Relaxed structures from a DFT study of the Al vacancy at the threading mixed (a+c) dislocation in AlN (P63mc)

They can include metastable forms and reference structures, such as a clean host or a free molecule. Learned potentials proposed many of the starting structures, and made any amorphous part.

The defect in the dipole's cell (Al335N336, charge -2, net moment 1 μB), relaxed in r2SCAN:
671
Lattice="18.421 -18.8895 1.8583 18.7425 18.8895 -2.6399 0 0 9.9566" pbc="T T T"
N 21.32 8.983 -1.507
N 16.708 11.742 -1.471
N 22.896 11.661 -1.539
N 19.832 11.698 -1.423
N 15.295 14.498 -1.377
Al 27.484 7.272 -1.341
Al 25.942 9.871 -1.251
N 18.458 14.419 -1.259
N 21.55 14.378 -1.289
Al 13.499 9.948 -1.141
Al 15.118 7.207 -0.988
Al 24.444 7.216 -1.037
Al 22.882 9.879 -0.982
Al 24.468 12.532 -1.017
N 17.289 17.149 -0.993
N 20.372 17.097 -0.997
Al 26.076 4.59 -0.924
Al 18.27 7.215 -0.867
Al 21.38 7.204 -0.882
Al 16.659 9.923 -0.934
Al 19.793 9.898 -0.88
Al 15.138 12.659 -0.936
Al 16.847 4.515 -0.78
Al 23.05 4.523 -0.787
Al 18.299 12.603 -0.798
Al 21.408 12.574 -0.823
Al 34.507 0.975 -0.686
Al 27.922 2.115 -0.663
Al 19.974 4.517 -0.739
Al 31.502 1.205 -0.647
Al 18.698 1.816 -0.556
Al 21.796 1.817 -0.565
Al 24.887 1.853 -0.616
N 31.72 4.573 -0.603
Al 16.94 15.334 -0.618
Al 20.059 15.286 -0.59
Al 29.579 -0.412 -0.483
Al 23.605 -0.876 -0.342
Al 26.678 -0.788 -0.341
Al 33.332 3.705 -0.293
Al 18.884 18.01 -0.303
Al 25.464 -3.554 -0.073
Al 9.443 0.486 -0.115
N 30.386 -4.289 -0.01
Al 6.546 0.782 0.031
Al 3.486 0.868 0.037
N 7.077 4.426 -0.03
Al 28.664 -3.442 0.138
Al 27.192 -6.233 0.211
Al 13.166 -3.681 0.217
N 28.962 4.677 0.296
N 8.829 7.109 0.303
Al 5.413 3.542 0.365
Al 30.463 3.726 0.5
N 10.364 4.282 0.469
N 27.467 7.249 0.537
N 10.406 9.925 0.471
Al 30.357 -6.119 0.562
N 8.728 -4.64 0.633
Al 8.607 3.438 0.581
N 25.908 9.877 0.636
Al 11.759 -6.36 0.683
Al 7.184 6.214 0.692
N 11.967 7.121 0.661
N 7.173 -7.267 0.795
N 24.435 7.205 0.849
N 13.523 9.948 0.777
N 32.625 -1.606 0.889
Al 29.05 6.379 0.933
N 15.135 7.194 0.926
N 22.861 9.886 0.91
N 24.418 12.561 0.872
Al 10.249 -9.006 0.973
Al 10.283 -3.834 1.026
N 13.69 4.414 0.975
N 26.135 4.55 0.965
Al 10.358 6.125 1.042
N 18.282 7.207 1.038
N 21.384 7.197 1.016
N 16.67 9.924 0.974
N 19.787 9.903 1.02
N 15.157 12.671 0.975
Al 32.223 -3.415 1.092
N 16.871 4.494 1.129
N 23.08 4.505 1.105
Al 27.487 9.008 1.071
N 18.288 12.619 1.106
N 21.376 12.595 1.074
Al 8.747 -6.393 1.199
N 5.821 -4.569 1.159
N 34.516 1.022 1.217
N 31.513 1.293 1.213
N 27.974 2.027 1.221
N 19.998 4.503 1.163
Al 11.938 8.977 1.206
N 12.523 1.611 1.339
N 15.62 1.759 1.328
N 18.72 1.798 1.348
N 21.815 1.799 1.337
N 24.901 1.824 1.279
N 20.01 15.318 1.311
N 16.903 15.358 1.289
N 29.545 -0.473 1.372
Al 13.56 6.259 1.428
Al 26.009 6.349 1.376
Al 24.422 8.984 1.399
Al 13.517 11.791 1.37
N 7.769 -1.945 1.464
N 26.674 -0.813 1.543
Al 15.08 9.025 1.47
Al 22.917 11.655 1.549
N 4.708 -1.832 1.584
N 11.281 -1.345 1.606
N 14.339 -1.003 1.649
N 17.441 -0.922 1.584
N 20.533 -0.91 1.558
N 23.618 -0.897 1.557
Al 34.243 -0.802 1.576
Al 12.178 3.431 1.557
Al 27.788 3.836 1.608
N 33.351 3.781 1.587
Al 16.724 6.314 1.614
Al 22.952 6.305 1.59
Al 18.229 9.014 1.596
Al 21.344 8.99 1.575
Al 16.693 11.73 1.599
N 18.842 18.052 1.595
N 22.301 -14.384 1.684
N 19.177 -14.343 1.676
Al 7.389 -3.73 1.716
N 9.429 0.555 1.742
Al 15.334 3.578 1.732
Al 24.67 3.633 1.704
Al 19.856 6.31 1.662
Al 19.831 11.689 1.655
Al 15.253 14.463 1.691
N 16.111 -14.28 1.769
N 20.911 -11.686 1.843
N 19.245 -3.617 1.763
N 22.349 -3.617 1.756
N 25.488 -3.579 1.835
Al 31.309 -0.519 1.766
Al 18.47 3.611 1.8
Al 21.581 3.609 1.793
Al 18.434 14.396 1.815
Al 21.539 14.359 1.794
Al 18.834 -17.98 1.909
N 17.807 -11.654 1.91
N 24.064 -11.728 1.92
N 19.415 -8.995 1.934
N 22.539 -9.015 1.928
N 17.835 -6.315 1.949
N 20.935 -6.317 1.877
N 24.065 -6.313 1.93
N 16.173 -3.638 1.862
N 6.556 0.828 1.925
N 3.504 0.899 1.936
Al 26.529 1.024 1.933
Al 4.391 -3.641 1.969
N 28.684 -3.456 2.03
Al 14.136 0.826 2.027
Al 17.209 0.894 2.009
Al 20.303 0.905 2.003
Al 23.408 0.923 1.984
Al 29.685 1.521 1.991
Al 33.048 2 1.969
N 14.725 -11.648 2.14
N 16.323 -8.997 2.088
N 25.69 -9.018 2.064
N 27.221 -6.246 2.121
N 13.144 -3.769 2.087
Al 17.268 17.128 2.085
Al 20.346 17.075 2.08
Al 17.618 -15.258 2.222
Al 20.704 -15.295 2.176
N 14.776 -6.348 2.165
Al 19.021 -1.805 2.224
Al 22.115 -1.797 2.212
Al 25.216 -1.746 2.237
Al 28.306 -1.594 2.212
Al 11.182 0.519 2.18
Al 15.937 -1.83 2.291
Al 9.418 -1.362 2.278
Al 6.322 -1.008 2.266
Al 3.226 -0.923 2.314
N 30.408 3.531 2.293
N 5.433 3.582 2.274
Al 19.346 -12.586 2.402
Al 22.455 -12.615 2.401
N 13.263 -8.989 2.407
Al 20.817 -4.506 2.387
Al 23.946 -4.487 2.423
Al 12.857 -1.982 2.407
Al 16.283 -12.557 2.547
Al 20.969 -9.904 2.491
Al 19.397 -7.204 2.512
Al 22.504 -7.207 2.497
N 30.406 -6.128 2.487
Al 17.735 -4.512 2.451
N 8.618 3.462 2.47
N 11.708 -11.596 2.619
Al 17.881 -9.891 2.575
Al 24.096 -9.924 2.552
Al 25.65 -7.183 2.615
N 11.72 -6.375 2.555
Al 14.709 -4.557 2.644
Al 27.136 -4.388 2.582
Al 8.189 1.616 2.635
Al 5.103 1.748 2.635
Al 2.017 1.803 2.627
Al 31.919 4.572 2.573
N 7.211 6.24 2.601
Al 16.333 -7.218 2.667
Al 14.818 -9.895 2.817
Al 27.242 -9.939 2.756
N 10.161 -3.7 2.803
N 29.025 6.209 2.832
Al 13.242 -12.56 2.871
N 10.206 -9.002 2.851
Al 28.801 -7.109 2.88
Al 13.294 -7.231 2.984
N 32.164 -3.439 2.971
Al 7.084 4.386 3.035
N 10.416 6.136 2.965
N 27.444 8.93 2.95
N 8.688 -6.371 3.076
Al 11.71 -4.6 3.108
Al 30.424 -4.281 3.087
N 11.973 8.967 3.123
Al 11.79 -9.87 3.238
N 13.589 6.247 3.339
N 25.959 6.304 3.251
N 24.382 8.956 3.286
N 13.544 11.795 3.287
Al 10.266 -7.254 3.442
N 12.145 3.454 3.442
Al 8.801 7.095 3.362
N 15.098 9.022 3.381
N 22.898 11.654 3.438
N 34.217 -0.755 3.47
N 27.744 3.75 3.519
N 16.722 6.301 3.52
N 22.916 6.278 3.484
N 18.227 9.012 3.5
N 21.324 8.98 3.471
Al 10.379 9.92 3.531
N 16.706 11.745 3.508
N 7.279 -3.654 3.58
N 31.299 -0.522 3.631
N 15.314 3.561 3.639
N 24.625 3.593 3.592
Al 10.423 4.306 3.565
N 19.834 6.294 3.562
Al 27.56 7.166 3.595
N 19.832 11.698 3.555
N 15.286 14.511 3.607
N 18.441 3.589 3.705
N 21.542 3.581 3.692
Al 11.949 7.13 3.72
Al 25.96 9.831 3.724
N 18.457 14.42 3.72
N 21.552 14.376 3.69
N 18.852 -17.951 3.809
Al 8.829 -4.63 3.752
N 26.468 0.972 3.839
Al 29.554 4.429 3.78
Al 13.5 9.949 3.837
Al 7.229 -7.258 3.899
N 4.319 -3.6 3.862
N 14.118 0.794 3.919
N 17.18 0.865 3.909
N 20.265 0.876 3.906
N 23.361 0.889 3.889
N 29.566 1.326 3.862
N 32.998 2.064 3.855
Al 24.469 7.202 3.942
Al 32.631 -1.631 3.99
N 11.173 0.509 4.049
Al 13.662 4.45 4.035
Al 26.156 4.581 4.006
Al 15.118 7.205 3.99
Al 16.659 9.924 4.044
Al 22.89 9.871 3.994
Al 24.475 12.517 3.957
Al 15.135 12.666 4.042
N 20.374 17.098 3.983
N 17.294 17.153 3.988
N 20.722 -15.265 4.08
N 17.635 -15.226 4.121
N 18.987 -1.834 4.124
N 22.08 -1.828 4.113
N 25.178 -1.789 4.139
N 28.238 -1.682 4.084
N 9.307 -1.238 4.129
Al 18.273 7.214 4.111
Al 21.389 7.2 4.096
Al 19.796 9.896 4.097
N 15.907 -1.866 4.185
N 6.246 -0.952 4.166
N 3.166 -0.877 4.214
Al 16.849 4.513 4.198
Al 19.986 4.516 4.238
Al 23.089 4.514 4.181
Al 18.3 12.604 4.18
Al 21.411 12.571 4.155
N 19.352 -12.562 4.301
N 22.469 -12.589 4.305
Al 5.838 -4.59 4.258
N 17.702 -4.536 4.346
N 20.793 -4.526 4.288
N 23.931 -4.511 4.331
N 12.856 -2.042 4.284
Al 34.469 1.008 4.288
Al 27.948 2.02 4.31
N 16.282 -12.523 4.435
N 20.968 -9.892 4.391
N 19.378 -7.208 4.409
N 22.498 -7.213 4.401
Al 31.391 1.27 4.361
Al 12.502 1.639 4.416
Al 15.599 1.785 4.407
Al 18.698 1.816 4.424
Al 21.797 1.818 4.416
Al 24.891 1.854 4.371
N 31.682 4.744 4.387
Al 16.939 15.338 4.359
Al 20.061 15.285 4.387
Al 17.363 -17.04 4.519
N 17.869 -9.877 4.468
N 24.108 -9.916 4.46
N 25.659 -7.197 4.528
N 14.662 -4.596 4.528
N 27.134 -4.429 4.5
Al 29.59 -0.515 4.488
N 8.13 1.702 4.525
N 1.971 1.846 4.525
N 5.056 1.799 4.533
N 16.299 -7.226 4.557
Al 7.726 -2.018 4.577
Al 20.515 -0.891 4.634
Al 23.605 -0.875 4.635
Al 26.685 -0.794 4.635
N 13.229 -12.529 4.732
N 14.794 -9.887 4.702
N 27.27 -9.947 4.673
Al 4.677 -1.864 4.669
Al 14.313 -0.971 4.715
Al 17.422 -0.9 4.658
Al 33.193 3.762 4.743
Al 18.887 18.011 4.675
Al 19.207 -14.375 4.761
Al 22.321 -14.414 4.759
N 28.832 -7.131 4.798
Al 19.232 -3.599 4.841
Al 22.333 -3.597 4.828
Al 11.17 -1.364 4.783
Al 16.155 -14.321 4.879
Al 20.923 -11.7 4.921
N 13.249 -7.277 4.867
Al 16.167 -3.613 4.947
Al 25.471 -3.554 4.9
Al 9.449 0.494 4.879
Al 17.839 -11.669 4.999
Al 24.06 -11.742 4.988
Al 19.425 -8.994 5.015
Al 22.533 -9.014 5.002
Al 17.839 -6.302 5.031
Al 20.927 -6.304 4.954
Al 24.049 -6.299 5.002
N 11.67 -4.742 4.957
N 30.389 -4.275 4.984
Al 6.549 0.789 5.008
Al 3.483 0.871 5.014
N 7.074 4.432 4.95
N 11.741 -9.916 5.118
Al 25.67 -9.018 5.129
Al 28.671 -3.41 5.145
Al 14.781 -11.667 5.231
Al 16.35 -8.995 5.175
Al 27.195 -6.23 5.185
Al 13.156 -3.707 5.205
N 10.203 -7.321 5.322
Al 14.788 -6.333 5.255
Al 5.41 3.544 5.344
N 8.828 7.11 5.281
N 10.405 9.92 5.448
Al 13.308 -9.017 5.505
Al 30.358 -6.117 5.541
N 10.366 4.288 5.452
N 27.461 7.209 5.475
N 8.718 -4.707 5.6
Al 8.605 3.439 5.564
N 11.968 7.123 5.639
N 25.908 9.869 5.609
Al 11.799 -11.672 5.722
Al 11.77 -6.421 5.679
Al 7.182 6.215 5.67
N 7.18 -7.302 5.779
N 29.177 4.509 5.768
N 24.435 7.208 5.832
N 13.524 9.947 5.755
N 24.417 12.557 5.846
Al 10.291 -3.818 5.856
N 32.64 -1.575 5.891
N 26.057 4.569 5.877
Al 29.045 6.393 5.925
N 15.137 7.198 5.903
N 22.861 9.886 5.887
Al 10.265 -9.052 5.956
N 13.695 4.426 5.95
Al 10.357 6.13 6.021
N 18.282 7.208 6.016
N 21.382 7.198 5.992
Al 27.482 8.985 6.027
N 16.67 9.925 5.952
N 19.788 9.903 5.998
N 15.155 12.671 5.952
N 5.823 -4.581 6.138
Al 32.21 -3.385 6.074
N 16.871 4.497 6.106
N 19.996 4.503 6.139
N 23.072 4.502 6.077
N 18.288 12.618 6.084
N 21.376 12.594 6.052
Al 8.757 -6.428 6.181
N 34.51 1.029 6.189
N 27.987 1.936 6.181
Al 11.938 8.977 6.184
N 29.593 -0.779 6.288
N 31.445 1.331 6.26
N 12.522 1.639 6.311
N 15.623 1.767 6.309
N 18.722 1.8 6.327
N 21.818 1.799 6.318
N 24.919 1.823 6.278
Al 13.516 11.788 6.348
N 20.012 15.316 6.289
N 16.903 15.353 6.265
N 17.314 -16.993 6.415
Al 27.574 3.703 6.441
Al 13.563 6.265 6.405
Al 26.004 6.345 6.353
Al 15.081 9.027 6.448
Al 24.421 8.986 6.377
N 7.793 -1.972 6.456
N 20.537 -0.91 6.536
N 23.621 -0.901 6.535
N 26.688 -0.85 6.535
Al 12.18 3.449 6.521
Al 22.918 11.655 6.526
N 4.712 -1.837 6.567
N 14.38 -0.99 6.614
N 17.454 -0.919 6.56
Al 34.246 -0.798 6.556
N 33.269 3.799 6.614
Al 16.725 6.316 6.592
Al 19.855 6.31 6.639
Al 22.948 6.303 6.562
Al 18.229 9.014 6.574
Al 21.343 8.99 6.552
Al 16.692 11.73 6.576
Al 19.832 11.689 6.633
N 18.841 18.048 6.574
N 22.294 -14.384 6.664
N 19.157 -14.343 6.659
Al 7.412 -3.762 6.681
N 19.246 -3.617 6.742
N 22.348 -3.618 6.734
N 11.38 -1.221 6.686
N 9.417 0.532 6.736
Al 15.333 3.583 6.709
Al 24.642 3.634 6.696
Al 15.251 14.461 6.663
N 16.057 -14.283 6.773
N 20.905 -11.688 6.822
N 16.176 -3.635 6.842
N 25.482 -3.596 6.81
Al 31.261 -0.494 6.754
Al 18.468 3.612 6.777
Al 21.573 3.609 6.77
Al 18.435 14.394 6.792
Al 21.541 14.358 6.771
Al 18.82 -17.973 6.885
N 17.796 -11.653 6.892
N 24.06 -11.729 6.898
N 19.412 -8.995 6.913
N 22.535 -9.017 6.907
N 17.834 -6.312 6.927
N 20.933 -6.318 6.855
N 24.061 -6.319 6.909
Al 4.398 -3.647 6.947
N 6.548 0.823 6.896
N 3.5 0.898 6.913
Al 26.554 0.98 6.931
Al 29.757 1.955 6.925
Al 33.054 1.991 6.922
N 25.686 -9.025 7.041
Al 14.13 0.831 6.991
Al 17.209 0.896 6.985
Al 20.305 0.904 6.982
Al 23.412 0.918 6.961
N 30.026 3.925 6.969
N 14.708 -11.612 7.124
N 16.319 -8.986 7.067
N 14.769 -6.339 7.141
N 27.211 -6.269 7.097
N 13.147 -3.742 7.074
N 28.664 -3.521 7.057
Al 17.264 17.116 7.06
Al 20.349 17.071 7.057
Al 17.581 -15.252 7.205
Al 20.692 -15.294 7.154
Al 19.026 -1.804 7.202
Al 22.117 -1.799 7.19
Al 25.215 -1.763 7.212
Al 28.324 -1.656 7.225
Al 6.349 -1.02 7.227
Al 11.164 0.561 7.159
Al 15.954 -1.824 7.264
Al 9.556 -1.595 7.29
Al 3.231 -0.925 7.291
N 5.43 3.579 7.252
Al 19.335 -12.586 7.382
Al 22.45 -12.615 7.38
N 13.25 -8.97 7.389
Al 17.736 -4.51 7.429
Al 20.816 -4.507 7.365
Al 23.94 -4.494 7.401
Al 12.914 -1.946 7.373
Al 31.739 4.592 7.413
Al 16.256 -12.547 7.522
Al 20.965 -9.905 7.469
Al 24.093 -9.927 7.53
Al 19.394 -7.203 7.49
Al 22.5 -7.21 7.475
N 30.406 -6.14 7.462
N 8.617 3.459 7.455
N 11.673 -11.571 7.601
Al 17.874 -9.888 7.553
Al 16.329 -7.21 7.644
Al 25.643 -7.195 7.593
N 11.706 -6.345 7.558
Al 14.706 -4.548 7.617
Al 27.112 -4.426 7.564
Al 8.186 1.6 7.596
Al 5.102 1.743 7.61
Al 2.016 1.802 7.603
N 7.21 6.239 7.58
Al 27.241 -9.941 7.734
N 10.126 -3.639 7.692
Al 14.811 -9.872 7.8
N 10.193 -8.993 7.833
N 28.929 6.439 7.78
Al 13.215 -12.52 7.877
Al 28.799 -7.116 7.856
N 10.415 6.138 7.943
N 27.414 8.991 7.916
Al 13.287 -7.207 7.966
Al 11.673 -4.538 8.04
Al 30.406 -4.293 8.049
N 32.156 -3.433 7.953
Al 7.083 4.383 8.011
N 8.688 -6.354 8.063
N 11.972 8.967 8.102
Al 11.778 -9.849 8.218
N 25.941 6.317 8.247
N 27.469 3.677 8.289
N 13.59 6.253 8.317
Al 8.799 7.095 8.341
N 24.376 8.972 8.267
N 13.543 11.792 8.267
Al 10.257 -7.246 8.423
N 12.151 3.47 8.414
Al 28.97 4.716 8.414
N 15.098 9.023 8.36
N 34.206 -0.769 8.451
Al 10.419 4.305 8.537
N 16.72 6.303 8.498
N 19.828 6.294 8.54
N 22.9 6.282 8.458
N 18.226 9.012 8.478
Al 10.378 9.919 8.51
N 7.285 -3.662 8.557
N 31.256 -0.516 8.628
N 15.312 3.567 8.617
N 24.567 3.602 8.593
Al 8.853 -4.606 8.721
N 18.434 3.589 8.683
N 21.522 3.58 8.67
Al 11.948 7.131 8.699
N 18.847 -17.948 8.787
N 4.323 -3.603 8.84
N 26.5 0.969 8.836
N 33.063 2.03 8.799
Al 7.23 -7.26 8.869
Al 32.601 -1.653 8.94
N 14.111 0.804 8.89
N 17.179 0.866 8.885
N 20.264 0.874 8.884
N 23.362 0.882 8.862
N 29.688 1.633 8.851
N 11.148 0.596 9.04
Al 13.662 4.459 9.012
N 20.713 -15.265 9.058
N 17.609 -15.222 9.102
N 18.989 -1.835 9.103
N 22.081 -1.829 9.092
N 25.182 -1.792 9.114
N 28.279 -1.647 9.113
N 6.271 -0.956 9.132
Al 5.842 -4.595 9.232
N 15.914 -1.86 9.165
N 9.424 -1.36 9.19
N 3.173 -0.88 9.192
N 19.342 -12.561 9.279
N 22.465 -12.59 9.283
N 17.7 -4.536 9.324
N 20.791 -4.527 9.266
N 23.927 -4.512 9.31
N 12.887 -2.012 9.256
N 16.256 -12.513 9.409
N 17.862 -9.876 9.446
N 20.965 -9.893 9.37
N 24.106 -9.917 9.438
N 19.376 -7.209 9.387
N 22.496 -7.214 9.38
Al 12.514 1.684 9.387
Al 15.599 1.79 9.378
Al 17.362 -17.038 9.498
N 16.295 -7.221 9.534
N 25.657 -7.2 9.508
N 14.656 -4.585 9.503
N 27.117 -4.435 9.48
Al 7.738 -2.029 9.54
N 8.121 1.674 9.488
N 1.978 1.844 9.503
N 5.058 1.794 9.511
Al 4.689 -1.866 9.638
Al 17.428 -0.897 9.639
Al 20.516 -0.892 9.613
Al 19.197 -14.374 9.735
Al 22.317 -14.416 9.736
N 14.78 -9.871 9.687
N 27.269 -9.947 9.652
Al 11.284 -1.193 9.675
Al 14.338 -0.953 9.701
Al 16.123 -14.313 9.842
N 13.177 -12.49 9.766
N 13.237 -7.23 9.848
N 28.828 -7.132 9.776
Al 19.231 -3.599 9.82
Al 22.331 -3.598 9.808
Al 20.919 -11.701 9.898
Al 20.926 -6.305 9.932
N 11.601 -4.618 9.924
Al 16.169 -3.609 9.925
Al 17.827 -11.67 9.973
Al 24.058 -11.743 9.967
Al 19.422 -8.995 9.992
Al 22.531 -9.015 9.98
Al 17.838 -6.301 10.009
Al 24.047 -6.3 9.981
N 11.729 -9.854 10.097
Al 25.669 -9.02 10.109
Al 14.766 -11.655 10.213
Al 16.347 -8.991 10.154
Al 14.793 -6.319 10.238
N 10.195 -7.271 10.298
Al 13.303 -8.979 10.484
Al 11.769 -11.588 10.714
N 17.332 -17 11.394
